Relaxed crystal structures

SrPd2P2 (I4/mmm), relaxed in PBE:
{"group": "I4/mmm", "cell": {"a": 4.28, "c": 9.787}, "sites": [["Sr", "2a", 0, 0, 0], ["Pd", "4d", 0, 0.5, 0.25], ["P", "4e", 0, 0, 0.3849]]}

KIr2P2 (I4/mmm), relaxed in PBE:
{"group": "I4/mmm", "cell": {"a": 3.96, "c": 13.213}, "sites": [["K", "2a", 0, 0, 0], ["Ir", "4d", 0, 0.5, 0.25], ["P", "4e", 0, 0, 0.3472]]}

CsFe2P2 (I4/mmm), no spin, relaxed in PBE:
{"group": "I4/mmm", "cell": {"a": 3.82, "c": 14.247}, "sites": [["Cs", "2a", 0, 0, 0], ["Fe", "4d", 0, 0.5, 0.25], ["P", "4e", 0, 0, 0.3251]]}
